Relaxed point defects in ScZr2NbC4 (R-3m)

Each is one defect in a periodic cell, named by the atoms that it adds and removes. Nearby atoms may have rearranged, and its site needn't be the most stable one. Unless it was free, the lattice is the bulk crystal's, which may come from another functional.

One C vacancy (C35Nb9Sc9Zr18), relaxed in r2SCAN:
71
Lattice="9.8432 0 0 -4.9216 -8.5244 0 13.1242 7.5773 -10.7258" pbc="T T T"
Sc 16.406 1.887 -10.722
Sc 14.759 4.74 -10.722
Sc 18.051 4.739 -10.721
C 9.816 -1.902 -9.318
C 13.151 -1.902 -9.321
C 8.182 0.928 -9.318
C 11.484 0.947 -9.334
C 14.787 0.928 -9.317
C 9.849 3.816 -9.321
C 13.119 3.817 -9.317
C 16.405 3.788 -9.327
Zr 9.837 -0.004 -8.06
Zr 13.13 -0.003 -8.06
Zr 11.483 2.848 -8.06
Zr 14.764 2.841 -8.065
Zr 18.046 2.84 -8.063
Zr 16.404 5.684 -8.063
Zr 8.273 -2.882 -7.985
Zr 6.562 0.082 -7.985
Zr 9.773 5.643 -7.987
C 3.296 -3.78 -6.627
C 6.561 -3.78 -6.617
C 9.828 -3.78 -6.63
C 4.929 -0.952 -6.617
C 8.195 -0.952 -6.617
C 11.485 -0.939 -6.602
C 6.562 1.876 -6.63
C 9.851 1.891 -6.602
C 13.116 1.89 -6.603
Nb 1.644 -4.734 -5.364
Nb 6.56 -1.895 -5.376
Nb 13.117 -1.887 -5.356
Nb 11.482 0.946 -5.382
Nb 9.846 3.778 -5.356
Nb 9.848 -1.885 -5.342
Nb 4.911 0.947 -5.349
Nb 8.213 0.947 -5.342
Nb 13.119 3.78 -5.349
C 4.921 -2.842 -4.114
C 8.206 -2.844 -4.119
C 11.482 -2.845 -4.123
C 6.562 0.004 -4.119
C 9.834 -0.005 -4.125
C 13.131 -0.005 -4.117
C 8.199 2.841 -4.123
C 11.482 2.85 -4.117
C 14.766 2.842 -4.121
Zr 1.64 -6.623 -2.678
Zr 4.922 -6.623 -2.677
Zr 0.006 -3.792 -2.678
Zr 3.282 -3.788 -2.665
Zr 6.556 -3.79 -2.676
Zr 1.647 -0.95 -2.677
Zr 4.917 -0.952 -2.676
Zr 8.2 -0.949 -2.656
Zr 3.282 1.895 -2.681
C 1.637 -4.738 -1.401
C 4.925 -4.739 -1.402
C 8.203 -4.735 -1.397
C 3.28 -1.89 -1.402
C 6.573 -1.888 -1.381
C 9.832 -1.889 -1.378
C 4.923 0.947 -1.397
C 8.202 0.935 -1.378
C 11.481 0.946 -1.403
Sc 8.204 -2.917 -0.057
Sc 6.497 0.039 -0.057
Sc 9.908 0.037 -0.058
Sc -0.006 -5.686 -0.012
Sc 6.567 -5.685 -0.012
Sc 3.281 0.005 -0.012
